Relaxed surfaces of Mn2Bi3SbS7Se (P21/m)

Miller indices refer to the conventional cell with roughly a = 11.4 Å, b = 3.9 Å, c = 14.5 Å, beta = 90.3°. A slab's termination, or an adsorbate's site, needn't be the most stable one. Unless it was free, the lattice is the bulk crystal's, which may come from another functional.

A (001) slab (12 Bi, 8 Mn, 28 S, 4 Sb and 4 Se atoms), relaxed in r2SCAN+rVV10 with the first 24 atoms held:
56
Lattice="7.8349 0 0 3.9174 11.6474 0 0 0 28.2325" pbc="T T F"
Bi 4.897 4.281 11.622
Bi 8.814 4.281 11.622
S 2.938 6.429 11.977
S 6.856 6.429 11.977
Sb 6.856 11.131 12.237
Sb 10.773 11.131 12.237
Mn 4.897 7.961 12.975
Mn 8.814 7.961 12.975
S 0.979 0.789 13.197
S 4.897 0.789 13.197
S 6.856 9.375 13.937
S 10.773 9.375 13.937
S 2.938 3.52 14.276
S 6.856 3.52 14.276
S 4.897 6.759 15.142
S 8.814 6.759 15.142
Mn 0.979 2.155 15.264
Mn 4.897 2.155 15.264
Bi 2.938 5.299 16.087
Bi 6.856 5.299 16.087
S 2.938 0.594 16.26
S 6.856 0.594 16.26
Bi 4.897 10.131 16.623
Bi 8.814 10.131 16.623
S 1.018 2.49 7.239
S 4.936 2.49 7.239
S 6.88 10.946 7.555
S 10.797 10.946 7.555
Mn 2.979 3.549 8.298
Mn 6.896 3.549 8.298
Sb 1.005 0.46 8.64
Sb 4.922 0.46 8.64
S 4.882 5.33 9.137
S 8.799 5.33 9.137
Bi 2.944 7.459 9.63
Bi 6.861 7.459 9.63
Se 2.94 2.532 10.641
Se 6.858 2.532 10.641
Se 4.896 9.223 10.644
Se 8.813 9.223 10.644
S 4.896 3.302 17.478
S 8.813 3.302 17.478
S 2.939 8.538 17.642
S 6.856 8.538 17.642
Bi 2.961 1.699 18.578
Bi 6.878 1.699 18.578
S 4.883 11.262 19.093
S 8.801 11.262 19.093
Bi 4.919 6.285 19.401
Bi 8.836 6.285 19.401
Mn 6.891 9.405 19.905
Mn 10.809 9.405 19.905
S 2.957 4.972 20.469
S 6.875 4.972 20.469
S 4.933 8.348 20.933
S 8.85 8.348 20.933

A (101) slab (24 Bi, 16 Mn, 56 S, 8 Sb and 8 Se atoms), relaxed in r2SCAN+rVV10 with the first 56 atoms held:
112
Lattice="7.8349 0 0 3.9174 18.2297 0 0 0 31.8486" pbc="T T F"
Mn 4.897 17.882 11.497
Mn 8.814 17.882 11.497
S 2.938 1.281 11.929
S 6.856 1.281 11.929
S 4.897 13.371 11.913
S 8.814 13.371 11.913
Bi 2.938 7.446 11.994
Bi 6.856 7.446 11.994
S 2.938 4.902 12.726
S 6.856 4.902 12.726
Bi 6.856 14.987 13.317
Bi 10.773 14.987 13.317
S 2.938 10.876 13.701
S 6.856 10.876 13.701
S 4.897 16.887 13.785
S 8.814 16.887 13.785
Se 4.897 7.685 14.033
Se 8.814 7.685 14.033
Bi 2.938 1.005 14.452
Bi 6.856 1.005 14.452
Mn 4.897 5.1 14.543
Mn 8.814 5.1 14.543
S 0.979 2.661 14.985
S 4.897 2.661 14.985
Sb 4.897 10.959 15.319
Sb 8.814 10.959 15.319
S 4.897 13.387 15.602
S 8.814 13.387 15.602
S 2.938 5.25 16.246
S 6.856 5.25 16.246
Sb 2.938 7.677 16.53
Sb 6.856 7.677 16.53
S 6.856 15.976 16.864
S 10.773 15.976 16.864
Mn 2.938 13.537 17.306
Mn 6.856 13.537 17.306
Bi 4.897 17.631 17.397
Bi 8.814 17.631 17.397
Se 2.938 10.952 17.815
Se 6.856 10.952 17.815
S 2.938 1.749 18.064
S 6.856 1.749 18.064
S 4.897 7.761 18.148
S 8.814 7.761 18.148
Bi 0.979 3.649 18.532
Bi 4.897 3.649 18.532
S 4.897 13.734 19.123
S 8.814 13.734 19.123
S 2.938 5.266 19.936
S 6.856 5.266 19.936
Bi 4.897 11.19 19.854
Bi 8.814 11.19 19.854
S 4.897 17.356 19.92
S 8.814 17.356 19.92
Mn 2.938 0.755 20.352
Mn 6.856 0.755 20.352
S 6.858 15.749 7.47
S 10.775 15.749 7.47
Sb 6.856 18.09 7.521
Sb 10.774 18.09 7.521
S 2.936 8.498 7.714
S 6.853 8.498 7.714
Bi 4.895 10.223 8.37
Bi 8.812 10.223 8.37
Se 2.937 3.761 8.654
Se 6.854 3.761 8.654
Mn 2.94 6.301 8.683
Mn 6.857 6.301 8.683
S 2.939 12.53 8.991
S 6.857 12.53 8.991
S 0.98 0.394 9.093
S 4.898 0.394 9.093
Bi 4.899 14.556 9.46
Bi 8.817 14.556 9.46
S 4.896 6.365 10.1
S 8.814 6.365 10.1
Bi 0.978 3.747 10.698
Bi 4.896 3.747 10.698
S 4.894 9.954 10.88
S 8.812 9.954 10.88
S 6.858 16.126 10.941
S 10.775 16.126 10.941
Mn 2.933 11.652 11.32
Mn 6.85 11.652 11.32
Mn 4.902 6.985 20.529
Mn 8.82 6.985 20.529
S 0.977 2.511 20.908
S 4.895 2.511 20.908
S 2.941 8.683 20.969
S 6.858 8.683 20.969
Bi 6.857 14.89 21.15
Bi 10.774 14.89 21.15
S 2.938 12.272 21.749
S 6.856 12.272 21.749
Bi 2.936 4.081 22.389
Bi 6.853 4.081 22.389
S 2.937 0.013 22.756
S 6.855 0.013 22.756
S 4.895 6.106 22.858
S 8.813 6.106 22.858
Mn 4.895 12.336 23.166
Mn 8.812 12.336 23.166
Se 4.898 14.876 23.195
Se 8.815 14.876 23.195
Bi 2.94 8.414 23.479
Bi 6.858 8.414 23.479
S 4.899 10.139 24.134
S 8.816 10.139 24.134
Sb 0.979 0.546 24.328
Sb 4.896 0.546 24.328
S 0.977 2.887 24.379
S 4.894 2.887 24.379

A (001) slab (12 Bi, 8 Mn, 28 S, 4 Sb and 4 Se atoms), relaxed in r2SCAN+rVV10 with the first 22 atoms held:
56
Lattice="7.8349 0 0 3.9174 11.6474 0 0 0 28.5719" pbc="T T F"
S 6.856 9.375 11.977
S 10.773 9.375 11.977
S 2.938 3.52 12.316
S 6.856 3.52 12.316
S 4.897 6.759 13.183
S 8.814 6.759 13.183
Mn 0.979 2.155 13.304
Mn 4.897 2.155 13.304
Bi 2.938 5.299 14.127
Bi 6.856 5.299 14.127
S 2.938 0.594 14.301
S 6.856 0.594 14.301
Bi 4.897 10.131 14.663
Bi 8.814 10.131 14.663
S 4.897 3.296 15.522
S 8.814 3.296 15.522
S 2.938 8.566 15.837
S 6.856 8.566 15.837
Bi 2.938 1.731 16.696
Bi 6.856 1.731 16.696
S 4.897 11.268 17.059
S 8.814 11.268 17.059
S 8.814 5.429 7.178
Bi 2.887 7.206 7.806
Bi 6.893 7.223 7.811
Se 2.956 2.44 8.168
Se 6.84 2.441 8.165
Se 8.815 9.081 8.379
Se 4.905 9.353 8.734
Bi 8.815 3.871 9.38
Bi 4.898 3.265 9.826
S 2.972 6.329 10.126
S 6.822 6.331 10.127
Sb 6.756 11.05 10.183
Sb 10.846 11.073 10.2
Mn 4.896 7.872 10.969
Mn 8.815 7.862 10.996
S 0.976 0.803 11.159
S 4.902 0.875 11.226
Bi 4.897 6.651 17.265
Bi 8.814 6.702 17.339
Mn 6.822 9.684 18.152
Mn 10.809 9.684 18.153
S 2.944 5.186 18.264
S 6.848 5.186 18.264
S 4.899 2.322 19.042
S 4.898 8.387 19.07
S 8.815 8.47 19.103
S 0.98 2.854 20.033
Mn 3.28 3.832 20.2
Mn 6.515 3.832 20.201
S 6.773 11.257 20.213
S 10.857 11.255 20.215
Sb 4.898 1.05 21.122
Sb 0.981 0.752 21.317
S 4.897 3.782 21.93

A (10-3) slab (36 Bi, 24 Mn, 84 S, 12 Sb and 12 Se atoms), relaxed in r2SCAN+rVV10 with the first 56 atoms held:
168
Lattice="7.8349 0 0 -3.9174 37.7838 0 0 0 26.7688" pbc="T T F"
S -0.979 14.395 11.58
S 2.938 14.395 11.58
Bi 0.979 19.985 11.825
Bi 4.897 19.985 11.825
Mn 0.979 16.066 11.945
Mn 4.897 16.066 11.945
S -2.938 37.72 11.924
S 0.979 37.72 11.924
S 2.938 2.899 12.047
S 6.856 2.899 12.047
Mn 0.979 9.793 12.003
Mn 4.897 9.793 12.003
Se -0.979 22.002 12.205
Se 2.938 22.002 12.205
S -0.979 17.859 12.298
S 2.938 17.859 12.298
Bi 2.938 6.569 12.413
Bi 6.856 6.569 12.413
S -0.979 32.217 12.934
S 2.938 32.217 12.934
Sb 0.979 24.383 12.956
Sb 4.897 24.383 12.956
Bi -0.979 35.898 13.048
Bi 2.938 35.898 13.048
S -2.938 28.889 13.34
S 0.979 28.889 13.34
S 2.938 8.895 13.429
S 6.856 8.895 13.429
S 0.979 11.831 13.41
S 4.897 11.831 13.41
S -0.979 25.952 13.359
S 2.938 25.952 13.359
Bi 0.979 1.886 13.721
Bi 4.897 1.886 13.721
S 0.979 5.567 13.835
S 4.897 5.567 13.835
Sb -0.979 13.401 13.813
Sb 2.938 13.401 13.813
Bi -2.938 31.215 14.355
Bi 0.979 31.215 14.355
S 0.979 19.924 14.471
S 4.897 19.924 14.471
Se 0.979 15.782 14.564
Se 4.897 15.782 14.564
S -2.938 34.885 14.722
S 0.979 34.885 14.722
S 2.938 0.064 14.845
S 6.856 0.064 14.845
Mn -0.979 21.718 14.824
Mn 2.938 21.718 14.824
Mn -0.979 27.991 14.766
Mn 2.938 27.991 14.766
Bi -0.979 17.799 14.944
Bi 2.938 17.799 14.944
S 0.979 23.389 15.189
S 4.897 23.389 15.189
S -0.99 25.474 7.03
S 2.927 25.474 7.03
S 0.976 10.584 7.546
S 4.893 10.584 7.546
S -0.981 13.661 7.529
S 2.936 13.661 7.529
Bi -2.947 30.828 7.68
Bi 0.97 30.828 7.68
Mn 0.968 26.896 7.755
Mn 4.886 26.896 7.755
Se -0.988 32.8 7.824
Se 2.929 32.8 7.824
Bi -0.98 16.257 7.857
Bi 2.937 16.257 7.857
S -0.984 28.632 7.977
S 2.933 28.632 7.977
S 0.969 22.736 8.163
S 4.886 22.736 8.163
S 2.9 5.303 8.327
S 6.818 5.303 8.327
Mn 0.979 20.426 8.537
Mn 4.896 20.426 8.537
Sb -2.95 35.309 8.559
Sb 0.967 35.309 8.559
Bi 2.933 9.009 8.762
Bi 6.851 9.009 8.762
S -0.98 19.293 8.833
S 2.937 19.293 8.833
S -0.996 36.868 8.919
S 2.922 36.868 8.919
S 0.902 1.975 9.034
S 4.819 1.975 9.034
Sb -0.991 24.166 9.042
Sb 2.926 24.166 9.042
Bi 0.978 12.61 9.168
Bi 4.895 12.61 9.168
S 0.979 16.259 9.489
S 4.896 16.259 9.489
Bi 0.938 4.411 9.784
Bi 4.855 4.411 9.784
S -2.94 30.68 10.229
S 0.977 30.68 10.229
Mn 2.872 1.179 10.338
Mn 6.789 1.179 10.338
Se 0.973 26.469 10.284
Se 4.891 26.469 10.284
S 0.976 7.906 10.486
S 4.893 7.906 10.486
S -0.982 10.897 10.537
S 2.935 10.897 10.537
Mn -0.987 32.65 10.522
Mn 2.931 32.65 10.522
Bi -0.989 28.537 10.697
Bi 2.928 28.537 10.697
S -2.947 34.221 10.749
S 0.971 34.221 10.749
S 2.947 3.562 16.02
S 6.864 3.562 16.02
Bi 0.989 9.246 16.072
Bi 4.907 9.246 16.072
Mn 0.987 5.134 16.246
Mn 4.904 5.134 16.246
S 0.982 26.887 16.231
S 4.9 26.887 16.231
S -0.976 29.878 16.283
S 2.942 29.878 16.283
Mn -2.872 36.605 16.431
Mn 1.045 36.605 16.431
S 2.94 7.104 16.54
S 6.858 7.104 16.54
Se -0.973 11.314 16.485
Se 2.944 11.314 16.485
Bi -0.938 33.373 16.985
Bi 2.98 33.373 16.985
S -0.979 21.525 17.28
S 2.939 21.525 17.28
Bi -0.978 25.174 17.601
Bi 2.94 25.174 17.601
Sb 0.991 13.618 17.727
Sb 4.908 13.618 17.727
S -0.902 35.809 17.735
S 3.016 35.809 17.735
S 0.996 0.915 17.85
S 4.913 0.915 17.85
S 0.98 18.491 17.936
S 4.898 18.491 17.936
Bi -2.933 28.775 18.007
Bi 0.984 28.775 18.007
Sb 2.95 2.475 18.21
Sb 6.868 2.475 18.21
Mn -0.979 17.358 18.232
Mn 2.939 17.358 18.232
S -2.9 32.48 18.441
S 1.017 32.48 18.441
S -0.969 15.048 18.606
S 2.948 15.048 18.606
S 0.984 9.152 18.792
S 4.902 9.152 18.792
Se 0.988 4.984 18.945
Se 4.906 4.984 18.945
Bi 0.98 21.527 18.912
Bi 4.898 21.527 18.912
Mn -0.968 10.888 19.014
Mn 2.949 10.888 19.014
Bi 2.947 6.955 19.089
Bi 6.865 6.955 19.089
S 0.981 24.123 19.239
S 4.899 24.123 19.239
S -0.976 27.2 19.223
S 2.942 27.2 19.223
S 0.99 12.31 19.739
S 4.908 12.31 19.739

A (103) slab (36 Bi, 24 Mn, 84 S, 12 Sb and 12 Se atoms), relaxed in r2SCAN+rVV10 with the first 56 atoms held:
168
Lattice="7.8349 0 0 3.9174 37.5848 0 0 0 26.878" pbc="T T F"
S 2.938 10.022 11.603
S 6.856 10.022 11.603
Bi 0.979 4.473 11.887
Bi 4.897 4.473 11.887
S 4.897 24.4 11.94
S 8.814 24.4 11.94
Mn 0.979 8.386 12.006
Mn 4.897 8.386 12.006
Mn 4.897 14.627 12.065
Mn 8.814 14.627 12.065
Se 2.938 21.332 12.128
Se 6.856 21.332 12.128
S 2.938 6.565 12.343
S 6.856 6.565 12.343
S 2.938 2.582 12.388
S 6.856 2.582 12.388
Sb 2.938 17.842 12.571
Sb 6.856 17.842 12.571
Bi 0.979 0.202 12.929
Bi 4.897 0.202 12.929
S 6.856 30.086 12.927
S 10.773 30.086 12.927
Bi 2.938 26.258 13.076
Bi 6.856 26.258 13.076
S 6.856 36.078 13.256
S 10.773 36.078 13.256
S 4.897 33.201 13.391
S 8.814 33.201 13.391
S 2.938 15.576 13.487
S 6.856 15.576 13.487
S 4.897 12.699 13.622
S 8.814 12.699 13.622
Bi 4.897 22.519 13.802
Bi 8.814 22.519 13.802
Bi 2.938 10.991 13.949
Bi 6.856 10.991 13.949
S 4.897 18.691 13.951
S 8.814 18.691 13.951
Sb 4.897 30.935 14.307
Sb 8.814 30.935 14.307
S 0.979 4.628 14.535
S 4.897 4.628 14.535
S 0.979 8.611 14.49
S 4.897 8.611 14.49
Se 4.897 27.445 14.75
Se 8.814 27.445 14.75
Mn 6.856 34.15 14.813
Mn 10.773 34.15 14.813
Mn 2.938 2.807 14.872
Mn 6.856 2.807 14.872
S 2.938 24.377 14.938
S 6.856 24.377 14.938
Bi 2.938 6.719 14.991
Bi 6.856 6.719 14.991
S 0.979 1.17 15.275
S 4.897 1.17 15.275
S 6.865 36.616 7.105
S 10.783 36.616 7.105
Se 2.943 10.672 7.462
Se 6.86 10.672 7.462
S 4.901 13.721 7.585
S 8.818 13.721 7.585
Bi 4.911 31.307 7.774
Bi 8.829 31.307 7.774
Mn 4.907 35.226 7.786
Mn 8.824 35.226 7.786
Sb 2.94 8.086 7.979
Sb 6.857 8.086 7.979
S 6.867 33.44 8.005
S 10.785 33.44 8.005
S 6.871 29.452 8.059
S 10.788 29.452 8.059
S 2.993 19.299 8.255
S 6.911 19.299 8.255
S 0.987 1.786 8.465
S 4.905 1.786 8.465
Bi 4.92 26.903 8.508
Bi 8.837 26.903 8.508
Mn 0.983 4.091 8.643
Mn 4.901 4.091 8.643
Bi 2.943 15.324 8.771
Bi 6.86 15.324 8.771
S 2.964 25.232 8.841
S 6.881 25.232 8.841
S 2.942 5.169 9.074
S 6.859 5.169 9.074
S 4.987 22.385 9.067
S 8.904 22.385 9.067
Bi 2.947 0.234 9.305
Bi 6.864 0.234 9.305
Bi 4.902 11.753 9.257
Bi 8.819 11.753 9.257
S 0.981 8.183 9.512
S 4.898 8.183 9.512
Sb 4.957 20.018 9.687
Sb 8.874 20.018 9.687
S 4.903 35.551 10.214
S 8.82 35.551 10.214
S 4.903 31.531 10.309
S 8.82 31.531 10.309
Mn 3.013 23.215 10.375
Mn 6.93 23.215 10.375
Se 4.9 16.619 10.48
Se 8.818 16.619 10.48
S 2.941 13.501 10.607
S 6.858 13.501 10.607
Mn 6.87 29.463 10.573
Mn 10.787 29.463 10.573
S 4.912 27.955 10.833
S 8.829 27.955 10.833
Bi 6.866 33.611 10.75
Bi 10.783 33.611 10.75
S 2.923 20.822 16.045
S 6.84 20.822 16.045
Bi 4.887 15.166 16.128
Bi 8.804 15.166 16.128
Mn 4.882 19.314 16.305
Mn 8.8 19.314 16.305
S 4.894 35.276 16.271
S 8.812 35.276 16.271
Se 6.852 32.158 16.398
Se 10.769 32.158 16.398
Mn 4.822 25.562 16.503
Mn 8.74 25.562 16.503
S 2.932 17.246 16.569
S 6.849 17.246 16.569
S 2.932 13.226 16.664
S 6.85 13.226 16.664
Sb 6.795 28.759 17.191
Sb 10.713 28.759 17.191
S 2.937 3.009 17.366
S 6.854 3.009 17.366
Bi 4.888 10.958 17.573
Bi 8.805 10.958 17.573
Bi 6.851 37.024 17.621
Bi 10.768 37.024 17.621
S 0.975 6.023 17.804
S 4.893 6.023 17.804
S 2.848 26.392 17.811
S 6.765 26.392 17.811
S 4.871 23.545 18.037
S 8.788 23.545 18.037
Bi 4.892 33.453 18.107
Bi 8.809 33.453 18.107
Mn 2.934 7.101 18.235
Mn 6.852 7.101 18.235
S 2.93 9.407 18.413
S 6.847 9.407 18.413
Bi 2.915 21.874 18.37
Bi 6.833 21.874 18.37
S 4.841 29.478 18.623
S 8.759 29.478 18.623
S 4.881 19.325 18.819
S 8.799 19.325 18.819
Sb 0.978 3.106 18.899
Sb 4.895 3.106 18.899
S 4.885 15.337 18.873
S 8.802 15.337 18.873
Mn 2.928 13.551 19.092
Mn 6.846 13.551 19.092
Bi 2.924 17.47 19.104
Bi 6.841 17.47 19.104
S 6.851 35.056 19.293
S 10.769 35.056 19.293
Se 0.975 0.52 19.416
Se 4.892 0.52 19.416
S 4.887 12.161 19.773
S 8.805 12.161 19.773

A (102) slab (24 Bi, 16 Mn, 56 S, 8 Sb and 8 Se atoms), relaxed in r2SCAN+rVV10:
112
Lattice="7.8349 0 0 0 27.1442 0 0 0 26.6855" pbc="T T F"
S 2.942 7.123 7.424
S 6.859 7.123 7.424
Bi 2.941 3.702 7.63
Bi 6.858 3.702 7.63
S 2.941 1.382 8.63
S 6.858 1.382 8.63
S 0.988 10.135 8.581
S 4.905 10.135 8.581
S 2.949 17.275 8.637
S 6.866 17.275 8.637
Bi 0.981 14.664 8.73
Bi 4.898 14.664 8.73
S 2.941 12.958 8.801
S 6.858 12.958 8.801
Bi 0.988 19.188 8.774
Bi 4.905 19.188 8.774
Sb 0.982 7.749 8.938
Sb 4.9 7.749 8.938
S 2.939 24.591 9.232
S 6.857 24.591 9.232
Se 0.982 4.429 9.342
Se 4.899 4.429 9.342
S 2.952 21.228 9.412
S 6.87 21.228 9.412
Mn 0.979 23.073 9.579
Mn 4.896 23.073 9.579
Mn 2.946 10.725 10.042
Mn 6.863 10.725 10.042
Mn 0.983 1.796 10.149
Mn 4.9 1.796 10.149
Mn 2.934 16.824 11.077
Mn 6.851 16.824 11.077
S 0.979 15.283 11.196
S 4.896 15.283 11.196
S 0.987 18.849 11.283
S 4.904 18.849 11.283
Se 2.937 8.471 11.513
Se 6.854 8.471 11.513
S 0.984 26.998 11.623
S 4.901 26.998 11.623
Sb 2.937 5.056 11.702
Sb 6.854 5.056 11.702
Bi 2.94 25.257 11.668
Bi 6.858 25.257 11.668
S 0.979 11.585 11.81
S 4.897 11.585 11.81
S 0.984 22.783 12.008
S 4.902 22.783 12.008
S 2.937 2.64 12.063
S 6.854 2.64 12.063
Bi 2.937 20.842 12.179
Bi 6.855 20.842 12.179
S 0.979 5.707 13.148
S 4.896 5.707 13.148
Bi 0.976 9.451 13.286
Bi 4.893 9.451 13.286
Bi 2.941 13.153 13.4
Bi 6.859 13.153 13.4
S 2.938 16.897 13.537
S 6.856 16.897 13.537
Bi 0.98 1.762 14.506
Bi 4.898 1.762 14.506
S 0.981 19.964 14.622
S 4.898 19.964 14.622
S 2.933 26.965 14.677
S 6.851 26.965 14.677
S 2.938 11.019 14.875
S 6.856 11.019 14.875
Sb 0.981 17.547 14.984
Sb 4.898 17.547 14.984
Bi 0.977 24.491 15.017
Bi 4.894 24.491 15.017
S 2.934 22.75 15.063
S 6.851 22.75 15.063
Se 0.98 14.133 15.173
Se 4.898 14.133 15.173
S 2.931 3.755 15.402
S 6.848 3.755 15.402
S 2.939 7.321 15.489
S 6.856 7.321 15.489
Mn 0.983 5.78 15.609
Mn 4.901 5.78 15.609
Mn 2.935 20.808 16.536
Mn 6.852 20.808 16.536
Mn 0.972 11.879 16.643
Mn 4.889 11.879 16.643
Mn 2.938 26.675 17.106
Mn 6.856 26.675 17.106
S 0.965 1.376 17.273
S 4.882 1.376 17.273
Se 2.936 18.175 17.343
Se 6.853 18.175 17.343
S 0.978 25.157 17.454
S 4.896 25.157 17.454
Sb 2.935 14.855 17.747
Sb 6.852 14.855 17.747
Bi 2.93 3.415 17.911
Bi 6.847 3.415 17.911
S 0.977 9.646 17.884
S 4.894 9.646 17.884
S 0.969 5.328 18.048
S 4.886 5.328 18.048
Bi 2.937 7.94 17.956
Bi 6.854 7.94 17.956
S 2.93 12.469 18.105
S 6.847 12.469 18.105
S 0.977 21.222 18.056
S 4.894 21.222 18.056
Bi 0.977 18.902 19.056
Bi 4.894 18.902 19.056
S 0.975 15.481 19.261
S 4.893 15.481 19.261

A (10-2) slab (24 Bi, 16 Mn, 56 S, 8 Sb and 8 Se atoms), relaxed in r2SCAN+rVV10 with the first 52 atoms held:
112
Lattice="7.8349 0 0 0 27.3278 0 0 0 26.5535" pbc="T T F"
S 0.979 19.843 11.178
S 4.897 19.843 11.178
Mn 2.938 21.67 11.241
Mn 6.856 21.67 11.241
Bi 2.938 6.33 11.273
Bi 6.856 6.33 11.273
S 0.979 23.378 11.335
S 4.897 23.378 11.335
S 0.979 11.685 11.418
S 4.897 11.685 11.418
S 2.938 2.649 11.495
S 6.856 2.649 11.495
Sb 2.938 13.298 11.566
Sb 6.856 13.298 11.566
S 0.979 27.032 11.845
S 4.897 27.032 11.845
S 2.938 8.788 11.905
S 6.856 8.788 11.905
Se 0.979 15.768 11.929
Se 4.897 15.768 11.929
Bi 2.938 17.82 11.983
Bi 6.856 17.82 11.983
S 0.979 5.567 12.835
S 4.897 5.567 12.835
Bi 2.938 25.412 13.245
Bi 6.856 25.412 13.245
Bi 0.979 1.915 13.309
Bi 4.897 1.915 13.309
S 2.938 21.76 13.718
S 6.856 21.76 13.718
Bi 0.979 9.507 14.57
Bi 4.897 9.507 14.57
Se 2.938 11.56 14.625
Se 6.856 11.56 14.625
S 0.979 18.539 14.649
S 4.897 18.539 14.649
S 2.938 0.296 14.709
S 6.856 0.296 14.709
Sb 0.979 14.03 14.987
Sb 4.897 14.03 14.987
S 2.938 15.643 15.135
S 6.856 15.643 15.135
S 0.979 24.679 15.058
S 4.897 24.679 15.058
S 2.938 3.95 15.219
S 6.856 3.95 15.219
Mn 0.979 5.657 15.312
Mn 4.897 5.657 15.312
Bi 0.979 20.997 15.281
Bi 4.897 20.997 15.281
S 2.938 7.484 15.376
S 6.856 7.484 15.376
S 2.931 4.203 7.54
S 6.822 4.348 7.469
Bi 6.858 6.998 7.557
Bi 1.054 11.67 8.401
Se 2.937 21.505 8.502
Se 6.855 21.506 8.501
S 0.949 1.152 8.627
S 6.971 10.001 8.6
Bi 4.894 19.543 8.634
Bi 0.979 19.555 8.632
S 4.917 1.185 8.65
S 2.839 9.992 8.666
Sb 0.978 24.065 8.996
Sb 4.901 24.062 8.995
S 2.942 25.654 9.028
S 6.853 25.658 9.047
Bi 1.034 3.611 9.152
Bi 4.808 3.637 9.172
S 0.982 6.949 9.165
S 4.916 7.232 9.168
S 2.924 14.016 9.208
S 6.866 14.006 9.209
S 2.949 17.371 9.276
S 6.851 17.372 9.279
Mn 0.972 15.647 9.417
Mn 4.904 15.628 9.41
Mn 2.926 0.615 10.07
Mn 6.858 0.624 10.106
Mn 4.95 9.516 10.124
Mn 0.976 9.14 10.226
Mn 2.941 18.189 16.328
Mn 6.802 17.812 16.429
Mn 4.894 26.703 16.448
Mn 0.991 26.712 16.484
Mn 2.945 11.68 17.136
Mn 6.849 11.7 17.143
S 0.969 9.956 17.278
S 4.901 9.956 17.274
S 0.994 13.311 17.345
S 4.887 13.322 17.344
S 6.836 20.098 17.386
S 2.935 20.381 17.389
Bi 2.883 23.716 17.404
Bi 6.944 23.69 17.384
S 0.975 1.673 17.525
S 4.9 1.67 17.506
Sb 2.939 3.262 17.557
Sb 6.851 3.266 17.558
Bi 2.938 7.773 17.921
Bi 6.858 7.784 17.92
S 1.078 17.336 17.888
S 6.835 26.143 17.903
S 2.968 26.176 17.926
S 4.781 17.328 17.954
Se 0.98 5.822 18.052
Se 4.898 5.822 18.052
Bi 2.864 15.659 18.152
Bi 4.894 20.333 18.998
S 0.986 23.127 19.017
S 4.93 22.982 19.088
